Relaxed structures from a DFT study of the hcp Ru(0001) / 7.2 O atoms per nm² / CsCl-type RuAl(110) junction

They can include metastable forms and reference structures, such as a clean host or a free molecule. Learned potentials proposed many of the starting structures, and made any amorphous part.

The stack (Al39O7Ru114, net moment 1.3 μB), relaxed in r2SCAN under constraints:
160
Lattice="7.231 0 0 2.4955 13.5281 0 0 0 33" pbc="T T F"
Ru 4.129 0.6 6.5
Ru 6.705 1.501 6.5
Ru 2.051 2.403 6.5
Ru 4.628 3.305 6.5
Ru 7.204 4.207 6.5
Ru 2.55 5.109 6.5
Ru 5.127 6.011 6.5
Ru 7.704 6.913 6.5
Ru 3.049 7.815 6.5
Ru 5.626 8.716 6.5
Ru 8.203 9.618 6.5
Ru 3.548 10.52 6.5
Ru 6.125 11.422 6.5
Ru 8.702 12.324 6.5
Ru 4.048 13.226 6.5
Ru 7.23 0.002 8.614
Ru 2.576 0.903 8.614
Ru 5.153 1.805 8.614
Ru 7.73 2.707 8.614
Ru 3.075 3.609 8.614
Ru 5.652 4.511 8.614
Ru 8.229 5.413 8.614
Ru 3.574 6.315 8.614
Ru 6.151 7.217 8.614
Ru 8.728 8.118 8.614
Ru 4.073 9.02 8.614
Ru 6.65 9.922 8.614
Ru 9.227 10.824 8.614
Ru 4.573 11.726 8.614
Ru 7.149 12.628 8.614
Ru 4.135 0.617 10.733
Ru 6.708 1.523 10.715
Ru 2.057 2.427 10.73
Ru 4.628 3.321 10.731
Ru 7.203 4.23 10.748
Ru 2.547 5.115 10.73
Ru 5.125 6.015 10.741
Ru 7.694 6.904 10.738
Ru 3.045 7.799 10.734
Ru 5.618 8.7 10.727
Ru 8.199 9.601 10.723
Ru 3.547 10.503 10.725
Ru 6.131 11.41 10.722
Ru 8.71 12.312 10.722
Ru 4.057 13.226 10.716
Ru 7.234 0.025 12.777
Ru 2.579 0.922 12.812
Ru 5.187 1.842 12.844
Ru 7.729 2.728 12.833
Ru 4.062 8.982 12.848
Ru 6.642 9.891 12.837
Ru 1.996 10.802 12.833
Ru 4.57 11.718 12.805
Ru 7.16 12.625 12.798
Ru 3.087 3.633 12.88
Ru 5.668 4.531 12.876
Ru 8.216 5.419 12.914
Ru 3.578 6.328 12.895
Ru 6.136 7.19 12.911
Ru 1.502 8.084 12.851
Ru 4.187 0.597 14.844
Ru 6.133 11.417 14.841
Ru 8.732 12.341 14.831
Ru 4.043 13.236 14.828
Ru 6.78 1.5 14.925
Ru 2.042 2.437 14.927
Ru 4.668 3.331 14.944
Ru 8.198 9.591 14.911
Ru 3.551 10.497 14.914
Ru 2.565 5.115 14.98
Ru 7.694 6.936 15.025
Ru 5.576 8.722 14.97
Ru 7.214 4.192 15.098
Ru 5.116 6.001 15.085
Ru 3.026 7.811 15.09
Al 2.577 0.981 16.887
Al 4.442 11.811 16.921
Al 7.266 12.746 16.914
Al 6.653 9.81 17.023
Al 5.526 1.908 17.125
Ru 8.169 5.476 17.116
Al 2.027 10.645 17.074
Al 3.19 3.746 17.174
Ru 5.773 4.619 17.245
Ru 3.584 6.349 17.228
Ru 6.107 7.161 17.195
Ru 8.701 8.07 17.216
Ru 3.961 8.85 17.226
Ru 0.633 2.895 17.254
O 3.804 2.085 17.745
O 7.642 11.212 17.74
O 5.609 12.981 17.712
O 5.177 10.46 17.886
O 2.975 11.944 17.96
O 5.622 0.32 18.056
O 1.494 1.27 18.294
Ru 2.268 4.579 19.384
Ru 7.158 6.191 19.412
Al 2.391 7.044 19.525
Ru 4.841 7.827 19.458
Ru 2.444 9.508 19.526
Ru 7.131 1.185 19.579
Ru 4.742 2.895 19.565
Al 7.124 3.718 19.62
Al 4.709 5.354 19.56
Al 7.298 8.627 19.575
Al 4.82 0.289 19.733
Al 2.357 2.116 19.688
Al 4.847 10.338 19.682
Al 2.478 12.111 19.692
Ru 4.98 12.932 19.739
Ru 7.326 11.182 19.821
Ru 3.556 1.144 21.719
Al 5.967 2.022 21.732
Ru 1.159 2.85 21.697
Al 3.573 3.697 21.705
Ru 5.984 4.551 21.688
Al 1.186 5.355 21.701
Ru 3.591 6.222 21.671
Al 6.026 7.047 21.727
Ru 8.444 7.864 21.689
Al 3.644 8.737 21.719
Ru 6.087 9.571 21.692
Ru 3.689 11.296 21.701
Ru 8.492 12.976 21.732
Al 1.134 0.337 21.753
Al 8.545 10.395 21.797
Al 6.076 12.131 21.823
Al 4.785 0.293 23.843
Ru 7.201 1.139 23.843
Al 2.386 1.984 23.843
Ru 4.801 2.83 23.843
Al 7.217 3.675 23.843
Ru 2.402 4.521 23.843
Al 4.817 5.366 23.843
Ru 7.233 6.212 23.843
Al 2.418 7.057 23.843
Ru 4.833 7.903 23.843
Al 7.249 8.748 23.843
Ru 2.434 9.594 23.843
Al 4.849 10.439 23.843
Ru 7.265 11.285 23.843
Al 2.45 12.13 23.843
Ru 4.865 12.976 23.843
Al 1.17 0.293 25.975
Ru 3.586 1.139 25.975
Al 6.001 1.984 25.975
Ru 1.186 2.83 25.975
Al 3.602 3.675 25.975
Ru 6.017 4.521 25.975
Al 1.202 5.366 25.975
Ru 3.618 6.212 25.975
Al 6.033 7.057 25.975
Ru 8.449 7.903 25.975
Al 3.634 8.748 25.975
Ru 6.049 9.594 25.975
Al 8.465 10.439 25.975
Ru 3.65 11.285 25.975
Al 6.065 12.13 25.975
Ru 8.481 12.976 25.975

The stack (Al39O7Ru114, net moment 0.6 μB), relaxed in r2SCAN under constraints:
160
Lattice="7.231 0 0 2.4955 13.5281 0 0 0 33" pbc="T T F"
Ru 4.129 0.6 6.5
Ru 6.705 1.501 6.5
Ru 2.051 2.403 6.5
Ru 4.628 3.305 6.5
Ru 7.204 4.207 6.5
Ru 2.55 5.109 6.5
Ru 5.127 6.011 6.5
Ru 7.704 6.913 6.5
Ru 3.049 7.815 6.5
Ru 5.626 8.716 6.5
Ru 8.203 9.618 6.5
Ru 3.548 10.52 6.5
Ru 6.125 11.422 6.5
Ru 8.702 12.324 6.5
Ru 4.048 13.226 6.5
Ru 7.23 0.002 8.614
Ru 2.576 0.903 8.614
Ru 5.153 1.805 8.614
Ru 7.73 2.707 8.614
Ru 3.075 3.609 8.614
Ru 5.652 4.511 8.614
Ru 8.229 5.413 8.614
Ru 3.574 6.315 8.614
Ru 6.151 7.217 8.614
Ru 8.728 8.118 8.614
Ru 4.073 9.02 8.614
Ru 6.65 9.922 8.614
Ru 9.227 10.824 8.614
Ru 4.573 11.726 8.614
Ru 7.149 12.628 8.614
Ru 4.13 0.617 10.722
Ru 6.708 1.521 10.713
Ru 2.055 2.429 10.727
Ru 4.626 3.327 10.725
Ru 7.205 4.233 10.746
Ru 2.552 5.116 10.731
Ru 5.128 6.016 10.742
Ru 7.697 6.905 10.739
Ru 3.047 7.8 10.738
Ru 5.62 8.699 10.727
Ru 8.2 9.602 10.723
Ru 3.547 10.503 10.723
Ru 6.124 11.406 10.724
Ru 8.71 12.312 10.73
Ru 4.048 13.226 10.721
Ru 7.22 0.034 12.804
Ru 2.58 0.93 12.802
Ru 5.166 1.843 12.813
Ru 7.729 2.735 12.822
Ru 6.649 9.884 12.839
Ru 1.999 10.787 12.827
Ru 4.56 11.706 12.801
Ru 7.142 12.633 12.78
Ru 3.094 3.634 12.887
Ru 5.659 4.527 12.883
Ru 8.228 5.425 12.908
Ru 3.587 6.332 12.891
Ru 6.153 7.186 12.912
Ru 1.507 8.087 12.855
Ru 4.073 8.98 12.853
Ru 4.14 0.61 14.822
Ru 6.129 11.425 14.839
Ru 8.69 12.332 14.837
Ru 4.048 13.225 14.832
Ru 6.719 1.583 14.894
Ru 2.049 2.43 14.927
Ru 8.216 9.584 14.922
Ru 3.55 10.47 14.914
Ru 4.669 3.295 14.959
Ru 2.579 5.119 14.986
Ru 7.724 6.932 15.041
Ru 5.593 8.698 14.976
Ru 7.217 4.208 15.066
Ru 5.135 6.006 15.077
Ru 3.045 7.812 15.114
Al 7.105 0.022 16.888
Al 2.657 0.99 16.918
Al 4.548 11.756 16.888
Al 7.145 12.664 16.912
Al 6.687 9.755 17.028
Al 3.181 3.678 17.146
Ru 1.02 5.419 17.113
Al 2.049 10.566 17.131
Ru 7.704 2.872 17.182
Ru 5.785 4.564 17.21
Ru 3.633 6.318 17.229
Ru 6.188 7.089 17.21
Ru 1.516 8.03 17.274
Ru 4.018 8.824 17.258
O 1.04 1.041 17.778
O 7.661 11.152 17.76
O 2.987 12.031 17.838
O 5.578 12.984 17.792
O 5.659 0.222 17.919
O 5.228 10.44 17.9
O 3.517 2.105 18.04
Ru 5.17 2.967 19.447
Ru 7.424 6.271 19.424
Ru 2.58 4.661 19.454
Ru 5.083 7.889 19.472
Al 7.487 3.791 19.638
Al 5.008 5.426 19.604
Al 2.64 7.106 19.567
Al 7.549 8.71 19.632
Ru 2.697 9.562 19.576
Al 5.238 0.401 19.66
Ru 0.451 1.245 19.712
Al 2.788 2.146 19.732
Al 5.142 10.402 19.718
Al 2.832 12.148 19.701
Ru 7.619 11.271 19.856
Ru 5.312 13.01 19.889
Ru 3.925 1.191 21.735
Al 3.925 3.75 21.705
Ru 6.318 4.607 21.701
Al 1.499 5.417 21.738
Ru 3.9 6.279 21.715
Ru 1.513 7.924 21.736
Ru 6.383 9.621 21.743
Ru 4.008 11.347 21.742
Ru 8.838 13.049 21.726
Al 6.298 2.099 21.77
Ru 1.513 2.911 21.755
Al 6.326 7.102 21.757
Al 3.947 8.79 21.759
Al 8.852 10.457 21.841
Al 1.487 0.386 21.856
Al 6.432 12.163 21.903
Al 5.113 0.349 23.882
Ru 0.298 1.194 23.882
Al 2.713 2.04 23.882
Ru 5.129 2.885 23.882
Al 7.545 3.731 23.882
Ru 2.729 4.576 23.882
Al 5.145 5.422 23.882
Ru 7.561 6.267 23.882
Al 2.745 7.113 23.882
Ru 5.161 7.958 23.882
Al 7.577 8.804 23.882
Ru 2.761 9.649 23.882
Al 5.177 10.495 23.882
Ru 7.593 11.34 23.882
Al 2.777 12.186 23.882
Ru 5.193 13.031 23.882
Al 1.498 0.349 26.014
Ru 3.913 1.194 26.014
Al 6.329 2.04 26.014
Ru 1.514 2.885 26.014
Al 3.929 3.731 26.014
Ru 6.345 4.576 26.014
Al 1.53 5.422 26.014
Ru 3.945 6.267 26.014
Al 6.361 7.113 26.014
Ru 1.546 7.958 26.014
Al 3.961 8.804 26.014
Ru 6.377 9.649 26.014
Al 8.793 10.495 26.014
Ru 3.977 11.34 26.014
Al 6.393 12.186 26.014
Ru 8.809 13.031 26.014

One of the parted halves (Al31ORu32), relaxed in r2SCAN with the first 32 atoms held:
64
Lattice="7.231 0 0 2.4955 13.5281 0 0 0 33" pbc="T T F"
Al 4.785 0.293 23.843
Ru 7.201 1.139 23.843
Al 2.386 1.984 23.843
Ru 4.801 2.83 23.843
Al 7.217 3.675 23.843
Ru 2.402 4.521 23.843
Al 4.817 5.366 23.843
Ru 7.233 6.212 23.843
Al 2.418 7.057 23.843
Ru 4.833 7.903 23.843
Al 7.249 8.748 23.843
Ru 2.434 9.594 23.843
Al 4.849 10.439 23.843
Ru 7.265 11.285 23.843
Al 2.45 12.13 23.843
Ru 4.865 12.976 23.843
Al 1.17 0.293 25.975
Ru 3.586 1.139 25.975
Al 6.001 1.984 25.975
Ru 1.186 2.83 25.975
Al 3.602 3.675 25.975
Ru 6.017 4.521 25.975
Al 1.202 5.366 25.975
Ru 3.618 6.212 25.975
Al 6.033 7.057 25.975
Ru 8.449 7.903 25.975
Al 3.634 8.748 25.975
Ru 6.049 9.594 25.975
Al 8.465 10.439 25.975
Ru 3.65 11.285 25.975
Al 6.065 12.13 25.975
Ru 8.481 12.976 25.975
O 8.901 11.278 18.56
Al 2.246 1.968 19.53
Ru 2.414 4.498 19.607
Al 4.812 5.243 19.633
Ru 7.189 6.223 19.597
Al 2.361 7.054 19.594
Ru 4.768 7.833 19.616
Ru 2.348 9.623 19.56
Ru 7.203 11.369 19.587
Al 2.74 12.311 19.562
Ru 7.04 1.244 19.663
Al 7.224 3.735 19.657
Al 7.152 8.731 19.662
Al 4.827 10.346 19.656
Ru 5.205 12.937 19.724
Ru 4.804 2.597 19.754
Ru 3.628 1.141 21.611
Ru 8.467 13.011 21.639
Al 1.178 0.3 21.743
Ru 1.208 2.826 21.729
Ru 6.021 4.514 21.744
Al 1.201 5.374 21.723
Ru 3.613 6.212 21.73
Al 6.02 7.049 21.734
Ru 8.437 7.914 21.72
Al 3.621 8.75 21.726
Ru 6.048 9.597 21.734
Al 8.469 10.456 21.748
Ru 3.645 11.293 21.704
Al 6.05 2 21.842
Al 3.592 3.7 21.763
Al 6.082 12.105 21.846

One of the parted halves (Al7O6Ru82), relaxed in r2SCAN with the first 30 atoms held:
95
Lattice="7.231 0 0 2.4955 13.5281 0 0 0 33" pbc="T T F"
Ru 4.129 0.6 6.5
Ru 6.705 1.501 6.5
Ru 2.051 2.403 6.5
Ru 4.628 3.305 6.5
Ru 7.204 4.207 6.5
Ru 2.55 5.109 6.5
Ru 5.127 6.011 6.5
Ru 7.704 6.913 6.5
Ru 3.049 7.815 6.5
Ru 5.626 8.716 6.5
Ru 8.203 9.618 6.5
Ru 3.548 10.52 6.5
Ru 6.125 11.422 6.5
Ru 8.702 12.324 6.5
Ru 4.048 13.226 6.5
Ru 7.23 0.002 8.614
Ru 2.576 0.903 8.614
Ru 5.153 1.805 8.614
Ru 7.73 2.707 8.614
Ru 3.075 3.609 8.614
Ru 5.652 4.511 8.614
Ru 8.229 5.413 8.614
Ru 3.574 6.315 8.614
Ru 6.151 7.217 8.614
Ru 8.728 8.118 8.614
Ru 4.073 9.02 8.614
Ru 6.65 9.922 8.614
Ru 9.227 10.824 8.614
Ru 4.573 11.726 8.614
Ru 7.149 12.628 8.614
Ru 6.709 1.491 10.731
Ru 2.054 2.403 10.732
Ru 4.623 3.304 10.719
Ru 7.197 4.214 10.722
Ru 2.549 5.106 10.709
Ru 5.124 6.007 10.718
Ru 7.699 6.911 10.713
Ru 3.048 7.811 10.71
Ru 5.624 8.718 10.714
Ru 8.204 9.623 10.719
Ru 3.547 10.534 10.733
Ru 6.126 11.429 10.729
Ru 4.046 13.223 10.739
Ru 4.131 0.604 10.752
Ru 8.71 12.331 10.751
Ru 7.721 2.714 12.819
Ru 5.651 4.501 12.841
Ru 8.206 5.42 12.835
Ru 3.557 6.33 12.838
Ru 6.137 7.212 12.833
Ru 8.722 8.117 12.818
Ru 4.055 9.018 12.812
Ru 6.644 9.925 12.837
Ru 2.573 0.899 12.878
Ru 5.167 1.809 12.861
Ru 3.063 3.601 12.852
Ru 2.006 10.827 12.878
Ru 4.581 11.734 12.872
Ru 7.169 12.629 12.882
Ru 2.511 13.526 12.893
Ru 4.149 0.598 14.925
Ru 6.73 1.521 14.938
Ru 2.029 2.408 14.943
Ru 4.58 3.294 14.94
Ru 2.518 5.112 14.911
Ru 5.098 5.991 14.939
Ru 7.681 6.923 14.948
Ru 5.602 8.708 14.919
Ru 8.18 9.624 14.923
Ru 3.596 10.508 14.945
Ru 6.138 11.418 14.907
Ru 7.186 4.205 14.97
Ru 3.028 7.825 14.961
Ru 8.747 12.326 14.959
Ru 4.065 13.227 14.976
Ru 5.688 4.585 16.998
Ru 8.121 5.48 16.992
Ru 3.566 6.398 16.983
Ru 6.091 7.097 16.992
Ru 1.487 8.002 17.014
Ru 4.098 8.827 17.042
Al 5.426 2.006 17.087
Ru 7.761 2.887 17.069
Al 2.739 1.14 17.219
Al 3.147 3.923 17.215
Al 6.671 9.629 17.154
Al 2.092 10.491 17.178
O 8.832 12.164 17.227
Al 7.209 12.704 17.167
Al 4.554 11.582 17.305
O 4.243 13.272 17.36
O 6.263 11.311 17.812
O 4.396 0.766 17.937
O 2.272 2.613 18.108
O 3.548 10.474 18.227

One of the parted halves (Al32ORu32), relaxed in r2SCAN with the first 32 atoms held:
65
Lattice="7.231 0 0 2.4955 13.5281 0 0 0 33" pbc="T T F"
Al 4.785 0.293 23.843
Ru 7.201 1.139 23.843
Al 2.386 1.984 23.843
Ru 4.801 2.83 23.843
Al 7.217 3.675 23.843
Ru 2.402 4.521 23.843
Al 4.817 5.366 23.843
Ru 7.233 6.212 23.843
Al 2.418 7.057 23.843
Ru 4.833 7.903 23.843
Al 7.249 8.748 23.843
Ru 2.434 9.594 23.843
Al 4.849 10.439 23.843
Ru 7.265 11.285 23.843
Al 2.45 12.13 23.843
Ru 4.865 12.976 23.843
Al 1.17 0.293 25.975
Ru 3.586 1.139 25.975
Al 6.001 1.984 25.975
Ru 1.186 2.83 25.975
Al 3.602 3.675 25.975
Ru 6.017 4.521 25.975
Al 1.202 5.366 25.975
Ru 3.618 6.212 25.975
Al 6.033 7.057 25.975
Ru 8.449 7.903 25.975
Al 3.634 8.748 25.975
Ru 6.049 9.594 25.975
Al 8.465 10.439 25.975
Ru 3.65 11.285 25.975
Al 6.065 12.13 25.975
Ru 8.481 12.976 25.975
O 1.184 2.827 18.557
Al 2.447 1.931 19.512
Al 7.155 3.728 19.512
Al 4.824 0.297 19.632
Ru 7.217 1.154 19.626
Ru 4.801 2.829 19.629
Ru 2.386 4.506 19.626
Al 4.779 5.361 19.633
Ru 7.202 6.232 19.621
Al 2.413 7.035 19.644
Ru 4.836 7.907 19.604
Al 7.252 8.759 19.63
Ru 2.434 9.594 19.608
Al 4.847 10.429 19.63
Ru 7.264 11.28 19.604
Al 2.454 12.154 19.644
Ru 4.896 12.956 19.621
Al 1.159 0.286 21.734
Ru 3.572 1.143 21.727
Al 5.998 1.972 21.739
Ru 1.186 2.83 21.713
Al 3.605 3.687 21.739
Ru 6.03 4.516 21.727
Al 1.213 5.373 21.734
Ru 3.624 6.219 21.734
Al 6.032 7.058 21.744
Ru 8.451 7.906 21.738
Al 3.635 8.748 21.737
Ru 6.049 9.594 21.739
Al 8.464 10.439 21.737
Ru 3.648 11.281 21.738
Al 6.066 12.129 21.744
Ru 8.474 12.969 21.734

One of the parted halves (Al8O7Ru82), relaxed in r2SCAN with the first 30 atoms held:
97
Lattice="7.231 0 0 2.4955 13.5281 0 0 0 33" pbc="T T F"
Ru 4.129 0.6 6.5
Ru 6.705 1.501 6.5
Ru 2.051 2.403 6.5
Ru 4.628 3.305 6.5
Ru 7.204 4.207 6.5
Ru 2.55 5.109 6.5
Ru 5.127 6.011 6.5
Ru 7.704 6.913 6.5
Ru 3.049 7.815 6.5
Ru 5.626 8.716 6.5
Ru 8.203 9.618 6.5
Ru 3.548 10.52 6.5
Ru 6.125 11.422 6.5
Ru 8.702 12.324 6.5
Ru 4.048 13.226 6.5
Ru 7.23 0.002 8.614
Ru 2.576 0.903 8.614
Ru 5.153 1.805 8.614
Ru 7.73 2.707 8.614
Ru 3.075 3.609 8.614
Ru 5.652 4.511 8.614
Ru 8.229 5.413 8.614
Ru 3.574 6.315 8.614
Ru 6.151 7.217 8.614
Ru 8.728 8.118 8.614
Ru 4.073 9.02 8.614
Ru 6.65 9.922 8.614
Ru 9.227 10.824 8.614
Ru 4.573 11.726 8.614
Ru 7.149 12.628 8.614
Ru 6.706 1.499 10.737
Ru 2.05 2.4 10.734
Ru 4.625 3.295 10.723
Ru 7.202 4.208 10.722
Ru 2.552 5.102 10.704
Ru 5.129 6.014 10.714
Ru 7.699 6.917 10.712
Ru 3.049 7.817 10.712
Ru 5.625 8.723 10.723
Ru 8.201 9.627 10.727
Ru 3.547 10.526 10.739
Ru 6.126 11.425 10.746
Ru 4.05 13.22 10.747
Ru 4.128 0.602 10.752
Ru 8.707 12.327 10.759
Ru 0.503 2.705 12.84
Ru 3.067 3.596 12.849
Ru 5.653 4.5 12.82
Ru 8.224 5.418 12.816
Ru 3.574 6.324 12.821
Ru 6.145 7.221 12.842
Ru 8.724 8.125 12.824
Ru 4.072 9.015 12.844
Ru 0.007 -0.001 12.875
Ru 2.579 0.899 12.864
Ru 5.159 1.794 12.863
Ru 6.647 9.927 12.863
Ru 2.003 10.827 12.876
Ru 4.58 11.724 12.868
Ru 7.15 12.627 12.859
Ru 4.617 3.287 14.923
Ru 7.209 4.223 14.921
Ru 2.549 5.105 14.901
Ru 5.108 5.992 14.921
Ru 7.708 6.91 14.925
Ru 3.045 7.811 14.93
Ru 8.191 9.635 14.943
Ru 4.13 0.61 14.955
Ru 6.726 1.492 14.963
Ru 2.062 2.397 14.97
Ru 5.621 8.733 14.962
Ru 3.58 10.498 14.963
Ru 6.143 11.422 14.966
Ru 8.692 12.329 14.959
Ru 4.059 13.214 14.963
Ru 5.741 4.586 16.944
Ru 7.688 2.895 17.022
Ru 8.197 5.449 16.968
Ru 3.579 6.329 16.956
Ru 6.166 7.074 16.956
Ru 1.566 7.971 16.97
Ru 4.045 8.769 17.061
Al 5.258 1.951 17.245
Al 3.091 3.751 17.169
Al 2.045 10.588 17.234
Al 2.633 0.994 17.345
Al 4.607 11.618 17.294
Al 7.199 12.543 17.298
Al 2.53 13.522 17.293
Al 6.724 9.628 17.354
O 5.668 0.348 17.983
O 7.71 10.985 18.028
O 2.998 11.929 17.978
O 5.61 12.924 17.988
O 1.043 1.232 18.057
O 3.672 2.269 18.056
O 5.163 10.126 18.074

One of the parted halves (Al31Ru32), relaxed in r2SCAN with the first 32 atoms held:
63
Lattice="7.231 0 0 2.4955 13.5281 0 0 0 33" pbc="T T F"
Al 4.785 0.293 23.843
Ru 7.201 1.139 23.843
Al 2.386 1.984 23.843
Ru 4.801 2.83 23.843
Al 7.217 3.675 23.843
Ru 2.402 4.521 23.843
Al 4.817 5.366 23.843
Ru 7.233 6.212 23.843
Al 2.418 7.057 23.843
Ru 4.833 7.903 23.843
Al 7.249 8.748 23.843
Ru 2.434 9.594 23.843
Al 4.849 10.439 23.843
Ru 7.265 11.285 23.843
Al 2.45 12.13 23.843
Ru 4.865 12.976 23.843
Al 1.17 0.293 25.975
Ru 3.586 1.139 25.975
Al 6.001 1.984 25.975
Ru 1.186 2.83 25.975
Al 3.602 3.675 25.975
Ru 6.017 4.521 25.975
Al 1.202 5.366 25.975
Ru 3.618 6.212 25.975
Al 6.033 7.057 25.975
Ru 8.449 7.903 25.975
Al 3.634 8.748 25.975
Ru 6.049 9.594 25.975
Al 8.465 10.439 25.975
Ru 3.65 11.285 25.975
Al 6.065 12.13 25.975
Ru 8.481 12.976 25.975
Al 2.237 1.946 19.553
Ru 2.419 4.489 19.6
Al 4.823 5.237 19.641
Ru 7.206 6.271 19.605
Al 2.418 7.058 19.594
Ru 4.861 7.844 19.604
Al 7.244 8.878 19.641
Ru 2.417 9.627 19.599
Al 2.599 12.17 19.552
Ru 7.019 1.184 19.664
Ru 4.811 2.577 19.738
Al 7.226 3.731 19.653
Al 4.841 10.384 19.653
Ru 7.256 11.538 19.739
Ru 5.048 12.932 19.664
Ru 3.634 1.146 21.626
Ru 8.432 12.968 21.626
Al 1.17 0.293 21.729
Ru 1.205 2.825 21.727
Ru 6.022 4.512 21.738
Al 1.207 5.368 21.719
Ru 3.621 6.215 21.724
Al 6.033 7.057 21.744
Ru 8.445 7.899 21.724
Al 3.628 8.746 21.719
Ru 6.044 9.602 21.738
Ru 3.631 11.29 21.727
Al 6.05 1.991 21.839
Al 3.596 3.696 21.758
Al 8.471 10.418 21.758
Al 6.017 12.123 21.839

One of the parted halves (Al8O6Ru82), relaxed in r2SCAN with the first 30 atoms held:
96
Lattice="7.231 0 0 2.4955 13.5281 0 0 0 33" pbc="T T F"
Ru 4.129 0.6 6.5
Ru 6.705 1.501 6.5
Ru 2.051 2.403 6.5
Ru 4.628 3.305 6.5
Ru 7.204 4.207 6.5
Ru 2.55 5.109 6.5
Ru 5.127 6.011 6.5
Ru 7.704 6.913 6.5
Ru 3.049 7.815 6.5
Ru 5.626 8.716 6.5
Ru 8.203 9.618 6.5
Ru 3.548 10.52 6.5
Ru 6.125 11.422 6.5
Ru 8.702 12.324 6.5
Ru 4.048 13.226 6.5
Ru 7.23 0.002 8.614
Ru 2.576 0.903 8.614
Ru 5.153 1.805 8.614
Ru 7.73 2.707 8.614
Ru 3.075 3.609 8.614
Ru 5.652 4.511 8.614
Ru 8.229 5.413 8.614
Ru 3.574 6.315 8.614
Ru 6.151 7.217 8.614
Ru 8.728 8.118 8.614
Ru 4.073 9.02 8.614
Ru 6.65 9.922 8.614
Ru 9.227 10.824 8.614
Ru 4.573 11.726 8.614
Ru 7.149 12.628 8.614
Ru 6.703 1.5 10.741
Ru 2.049 2.402 10.737
Ru 4.623 3.297 10.727
Ru 7.202 4.209 10.725
Ru 2.552 5.103 10.707
Ru 5.126 6.01 10.714
Ru 7.703 6.915 10.71
Ru 3.05 7.814 10.712
Ru 5.625 8.724 10.717
Ru 8.203 9.622 10.725
Ru 3.549 10.528 10.733
Ru 6.127 11.428 10.743
Ru 4.048 13.224 10.748
Ru 4.128 0.601 10.755
Ru 8.702 12.333 10.753
Ru 0.501 2.708 12.842
Ru 5.652 4.506 12.827
Ru 8.227 5.422 12.827
Ru 3.572 6.323 12.833
Ru 6.152 7.209 12.827
Ru 1.498 8.118 12.828
Ru 4.065 9.018 12.831
Ru 2.574 0.903 12.862
Ru 5.154 1.797 12.87
Ru 3.064 3.597 12.859
Ru 6.655 9.927 12.855
Ru 9.227 10.836 12.854
Ru 4.574 11.73 12.863
Ru 7.148 12.625 12.877
Ru 2.496 13.525 12.873
Ru 4.616 3.299 14.93
Ru 7.209 4.224 14.932
Ru 2.553 5.114 14.918
Ru 5.118 6.005 14.934
Ru 7.702 6.917 14.936
Ru 3.051 7.818 14.945
Ru 5.636 8.705 14.895
Ru 8.212 9.631 14.941
Ru 3.545 10.516 14.925
Ru 4.115 0.612 14.961
Ru 6.718 1.495 14.966
Ru 2.045 2.397 14.972
Ru 6.145 11.419 14.968
Ru 8.694 12.317 14.96
Ru 4.043 13.214 14.974
Ru 7.658 2.892 17.034
Ru 5.746 4.599 16.959
Ru 8.197 5.456 16.98
Ru 3.595 6.367 16.994
Ru 6.148 7.1 16.977
Ru 1.596 7.973 16.983
Ru 4.15 8.904 16.987
Al 5.217 1.916 17.215
Al 3.083 3.753 17.168
Al 6.689 9.636 17.16
Al 4.496 11.589 17.158
Al 2.594 0.938 17.347
Al 7.141 12.493 17.307
Al 9.719 13.502 17.305
Al 2.026 10.499 17.371
O 5.61 0.309 17.977
O 3.633 2.239 18.035
O 7.612 10.924 18.05
O 2.941 11.911 18.015
O 5.532 12.827 17.982
O 1.008 1.216 18.061

One of the parted halves (Al31ORu32), relaxed in r2SCAN with the first 32 atoms held:
64
Lattice="7.231 0 0 2.4955 13.5281 0 0 0 33" pbc="T T F"
Al 4.785 0.293 23.843
Ru 7.201 1.139 23.843
Al 2.386 1.984 23.843
Ru 4.801 2.83 23.843
Al 7.217 3.675 23.843
Ru 2.402 4.521 23.843
Al 4.817 5.366 23.843
Ru 7.233 6.212 23.843
Al 2.418 7.057 23.843
Ru 4.833 7.903 23.843
Al 7.249 8.748 23.843
Ru 2.434 9.594 23.843
Al 4.849 10.439 23.843
Ru 7.265 11.285 23.843
Al 2.45 12.13 23.843
Ru 4.865 12.976 23.843
Al 1.17 0.293 25.975
Ru 3.586 1.139 25.975
Al 6.001 1.984 25.975
Ru 1.186 2.83 25.975
Al 3.602 3.675 25.975
Ru 6.017 4.521 25.975
Al 1.202 5.366 25.975
Ru 3.618 6.212 25.975
Al 6.033 7.057 25.975
Ru 8.449 7.903 25.975
Al 3.634 8.748 25.975
Ru 6.049 9.594 25.975
Al 8.465 10.439 25.975
Ru 3.65 11.285 25.975
Al 6.065 12.13 25.975
Ru 8.481 12.976 25.975
O 3.171 8.008 18.52
Al 2.198 1.907 19.546
Ru 2.516 9.625 19.545
Al 2.647 12.173 19.543
Al 7.152 3.72 19.64
Ru 2.346 4.401 19.599
Ru 7.051 6.288 19.607
Al 2.255 6.881 19.558
Ru 4.888 7.896 19.558
Ru 6.983 1.163 19.671
Ru 4.771 2.537 19.734
Al 4.739 5.15 19.652
Al 7.283 8.919 19.655
Al 4.943 10.477 19.697
Ru 7.33 11.532 19.73
Ru 5.092 12.964 19.671
Ru 3.614 1.144 21.647
Ru 8.448 12.978 21.643
Al 1.168 0.287 21.733
Ru 1.187 2.822 21.731
Ru 6.003 4.508 21.745
Al 1.182 5.366 21.711
Ru 3.609 6.216 21.683
Ru 8.457 7.898 21.695
Al 3.633 8.746 21.734
Ru 6.051 9.592 21.74
Ru 3.644 11.285 21.723
Al 6.035 1.99 21.842
Al 3.58 3.689 21.763
Al 6.028 7.052 21.773
Al 8.482 10.419 21.753
Al 6.041 12.123 21.834
